Relaxed structures: P-6m2 WC(10-10) on R-3m KYS2(10-14)

12 cells of WC(10-10) on 3 of KYS2(10-14), with [0001] along [20-2-1]; the film is strained by +4.0% and +1.6% in the plane and −1.5% along its normal. The learned potential PET-MAD placed the film on the substrate, for up to three pairs of terminations. DFT then relaxed up to 6 Å on each side of the interface, with the rest of the substrate held and the rest of the film rigid, and the same atoms of each slab alone.

The interface (60 C, 21 K, 42 S, 60 W and 21 Y atoms), relaxed in r2SCAN+rVV10:
204
Lattice="0 8.6315 0 -12.0796 0 0 0 0 44.8" pbc="T T F"
K -12.074 5.948 6.956
K -8.048 5.948 6.956
K -4.021 5.948 6.956
S -10.064 8.435 6.951
S -6.037 8.435 6.951
S -2.011 8.435 6.951
Y -8.053 1.541 7.334
Y -4.027 1.541 7.334
Y 0 1.541 7.334
S -10.065 3.459 7.302
S -6.038 3.459 7.302
S -2.012 3.459 7.302
S -8.053 1.663 9.978
S -4.026 1.663 9.978
S 0.001 1.663 9.978
Y -10.067 3.578 10.05
Y -6.04 3.578 10.05
Y -2.014 3.578 10.05
K -10.065 7.832 10.051
K -6.038 7.832 10.051
K -2.011 7.832 10.051
S -8.053 5.428 10.229
S -4.027 5.428 10.229
S 0 5.428 10.229
S -10.066 3.556 12.826
S -6.04 3.556 12.826
S -2.013 3.556 12.826
K -8.053 1.118 13.006
K -4.027 1.118 13.006
K 0 1.118 13.006
Y -8.053 5.434 13.006
Y -4.027 5.434 13.006
Y 0 5.434 13.006
S -10.066 7.311 13.185
S -6.04 7.311 13.185
S -2.013 7.311 13.185
S -8.053 5.435 15.764
S -4.027 5.435 15.764
S 0 5.435 15.764
K -10.066 2.996 15.944
K -6.04 2.996 15.944
K -2.013 2.996 15.944
Y -10.066 7.312 15.944
Y -6.04 7.312 15.944
Y -2.013 7.312 15.944
S -8.053 0.558 16.123
S -4.027 0.558 16.123
S 0 0.558 16.123
S -10.066 7.313 18.702
S -6.04 7.313 18.702
S -2.013 7.313 18.702
Y -8.053 0.559 18.881
Y -4.027 0.559 18.881
Y 0 0.559 18.881
K -8.053 4.875 18.881
K -4.027 4.875 18.881
K 0 4.875 18.881
S -10.066 2.437 19.061
S -6.04 2.437 19.061
S -2.013 2.437 19.061
S -8.053 0.577 21.628
S -4.024 0.569 21.623
S -0.001 0.569 21.623
Y -10.075 2.475 21.812
Y -6.03 2.475 21.812
Y -2.013 2.47 21.793
K -2.013 6.748 21.853
K -10.063 6.779 21.859
K -6.042 6.779 21.86
S -12.067 4.355 22.05
S -4.038 4.355 22.051
S -8.052 4.362 22.175
S -10.117 2.335 24.494
S -5.987 2.335 24.494
S -2.012 2.317 24.481
K -8.053 0.015 24.694
K -3.981 8.575 24.709
K -0.043 8.575 24.709
Y -3.959 4.125 24.889
Y -0.066 4.125 24.889
Y -8.052 4.004 24.966
S -2.012 6.019 25.061
S -6.142 6.177 25.446
S -9.961 6.175 25.45
C -9.577 6.595 27.22
C -6.51 6.594 27.219
C -3.568 3.76 27.288
C -0.441 3.76 27.287
C -9.486 3.762 27.384
C -6.598 3.762 27.386
C -9.535 0.844 27.485
C -6.551 0.843 27.485
C -3.518 0.88 27.483
C -0.488 0.88 27.484
C -3.538 6.654 27.541
C -0.469 6.654 27.542
W -2.004 5.213 27.945
W -11.048 2.328 28.019
W -5.038 2.328 28.021
W -2.004 2.333 27.988
W -11.047 5.176 28.024
W -5.039 5.175 28.027
W -8.043 8.108 28.015
W -8.043 2.322 28.091
W -8.043 5.155 28.064
W -11.076 8.107 28.054
W -5.01 8.107 28.053
W -2.003 8.12 28.07
C -11.065 0.898 29.73
C -8.043 0.883 29.742
C -5.021 0.898 29.73
C -2.003 0.902 29.722
C -11.068 3.767 29.695
C -8.043 3.763 29.741
C -5.017 3.766 29.696
C -2.003 3.781 29.656
C -11.054 6.641 29.714
C -8.043 6.644 29.688
C -5.031 6.641 29.714
C -2.003 6.644 29.714
W -9.556 2.331 30.527
W -6.529 2.331 30.527
W -3.511 2.337 30.506
W -0.494 2.337 30.506
W -9.554 5.207 30.518
W -6.532 5.207 30.518
W -3.51 5.204 30.505
W -0.496 5.204 30.504
W -9.548 8.081 30.521
W -6.537 8.081 30.521
W -3.517 8.087 30.528
W -0.489 8.087 30.528
C -9.551 0.892 32.181
C -6.531 0.892 32.181
C -3.511 0.892 32.181
C -0.491 0.892 32.181
C -9.551 3.769 32.181
C -6.531 3.769 32.181
C -3.511 3.769 32.181
C -0.491 3.769 32.181
C -9.551 6.646 32.181
C -6.531 6.646 32.181
C -3.511 6.646 32.181
C -0.491 6.646 32.181
W -11.065 2.332 32.998
W -8.045 2.332 32.998
W -5.025 2.332 32.998
W -2.005 2.332 32.998
W -11.065 5.209 32.998
W -8.045 5.209 32.998
W -5.025 5.209 32.998
W -2.005 5.209 32.998
W -11.065 8.086 32.998
W -8.045 8.086 32.998
W -5.025 8.086 32.998
W -2.005 8.086 32.998
C -11.066 0.892 34.653
C -8.046 0.892 34.653
C -5.026 0.892 34.653
C -2.006 0.892 34.653
C -11.066 3.769 34.653
C -8.046 3.769 34.653
C -5.026 3.769 34.653
C -2.006 3.769 34.653
C -11.066 6.647 34.653
C -8.046 6.647 34.653
C -5.026 6.647 34.653
C -2.006 6.647 34.653
W -9.557 2.333 35.493
W -6.537 2.333 35.493
W -3.517 2.333 35.493
W -0.497 2.333 35.493
W -9.557 5.21 35.493
W -6.537 5.21 35.493
W -3.517 5.21 35.493
W -0.497 5.21 35.493
W -9.557 8.087 35.493
W -6.537 8.087 35.493
W -3.517 8.087 35.493
W -0.497 8.087 35.493
C -9.562 0.892 37.196
C -6.542 0.892 37.196
C -3.522 0.892 37.196
C -0.502 0.892 37.196
C -9.562 3.769 37.196
C -6.542 3.769 37.196
C -3.522 3.769 37.196
C -0.502 3.769 37.196
C -9.562 6.646 37.196
C -6.542 6.646 37.196
C -3.522 6.646 37.196
C -0.502 6.646 37.196
W -11.073 2.33 37.856
W -8.053 2.33 37.856
W -5.033 2.33 37.856
W -2.013 2.33 37.856
W -11.073 5.207 37.856
W -8.053 5.207 37.856
W -5.033 5.207 37.856
W -2.013 5.207 37.856
W -11.073 8.084 37.856
W -8.053 8.084 37.856
W -5.033 8.084 37.856
W -2.013 8.084 37.856

The strained slab of P-6m2 WC(10-10) alone (60 C and 60 W atoms), relaxed in r2SCAN+rVV10:
120
Lattice="0 8.6315 0 -12.0796 0 0 0 0 24" pbc="T T F"
C -9.553 0.939 6.806
C -6.534 0.939 6.806
C -3.514 0.939 6.806
C -0.494 0.939 6.806
C -9.553 3.816 6.806
C -6.534 3.816 6.806
C -3.514 3.816 6.806
C -0.494 3.816 6.806
C -9.553 6.693 6.806
C -6.534 6.693 6.806
C -3.514 6.693 6.806
C -0.494 6.693 6.806
W -11.064 2.377 7.366
W -8.044 2.377 7.366
W -5.024 2.377 7.366
W -2.004 2.377 7.366
W -11.064 5.255 7.366
W -8.044 5.255 7.366
W -5.024 5.255 7.366
W -2.004 5.255 7.366
W -11.064 8.132 7.366
W -8.044 8.132 7.366
W -5.024 8.132 7.366
W -2.004 8.132 7.366
C -11.063 0.939 9.069
C -8.043 0.939 9.069
C -5.023 0.939 9.069
C -2.003 0.939 9.069
C -11.063 3.816 9.069
C -8.043 3.816 9.069
C -5.023 3.816 9.069
C -2.003 3.816 9.069
C -11.063 6.694 9.069
C -8.043 6.694 9.069
C -5.023 6.694 9.069
C -2.003 6.694 9.069
W -9.553 2.378 9.866
W -6.533 2.378 9.866
W -3.513 2.378 9.866
W -0.493 2.378 9.866
W -9.553 5.255 9.866
W -6.533 5.255 9.866
W -3.513 5.255 9.866
W -0.493 5.255 9.866
W -9.553 8.132 9.866
W -6.533 8.132 9.866
W -3.513 8.132 9.866
W -0.493 8.132 9.866
C -9.552 0.939 11.53
C -6.532 0.939 11.53
C -3.512 0.939 11.53
C -0.492 0.939 11.53
C -9.552 3.816 11.53
C -6.532 3.816 11.53
C -3.512 3.816 11.53
C -0.492 3.816 11.53
C -9.552 6.693 11.53
C -6.532 6.693 11.53
C -3.512 6.693 11.53
C -0.492 6.693 11.53
W -11.065 2.379 12.346
W -8.045 2.379 12.346
W -5.025 2.379 12.346
W -2.005 2.379 12.346
W -11.065 5.256 12.346
W -8.045 5.256 12.346
W -5.025 5.256 12.346
W -2.005 5.256 12.346
W -11.065 8.133 12.346
W -8.045 8.133 12.346
W -5.025 8.133 12.346
W -2.005 8.133 12.346
C -11.066 0.94 14.001
C -8.046 0.94 14.001
C -5.026 0.94 14.001
C -2.006 0.94 14.001
C -11.066 3.817 14.001
C -8.046 3.817 14.001
C -5.026 3.817 14.001
C -2.006 3.817 14.001
C -11.066 6.694 14.001
C -8.046 6.694 14.001
C -5.026 6.694 14.001
C -2.006 6.694 14.001
W -9.557 2.38 14.841
W -6.537 2.38 14.841
W -3.517 2.38 14.841
W -0.497 2.38 14.841
W -9.557 5.257 14.841
W -6.537 5.257 14.841
W -3.517 5.257 14.841
W -0.497 5.257 14.841
W -9.557 8.134 14.841
W -6.537 8.134 14.841
W -3.517 8.134 14.841
W -0.497 8.134 14.841
C -9.562 0.939 16.544
C -6.542 0.939 16.544
C -3.522 0.939 16.544
C -0.502 0.939 16.544
C -9.562 3.816 16.544
C -6.542 3.816 16.544
C -3.522 3.816 16.544
C -0.502 3.816 16.544
C -9.562 6.694 16.544
C -6.542 6.694 16.544
C -3.522 6.694 16.544
C -0.502 6.694 16.544
W -11.073 2.377 17.205
W -8.053 2.377 17.205
W -5.033 2.377 17.205
W -2.013 2.377 17.205
W -11.073 5.254 17.205
W -8.053 5.254 17.205
W -5.033 5.254 17.205
W -2.013 5.254 17.205
W -11.073 8.132 17.205
W -8.053 8.132 17.205
W -5.033 8.132 17.205
W -2.013 8.132 17.205
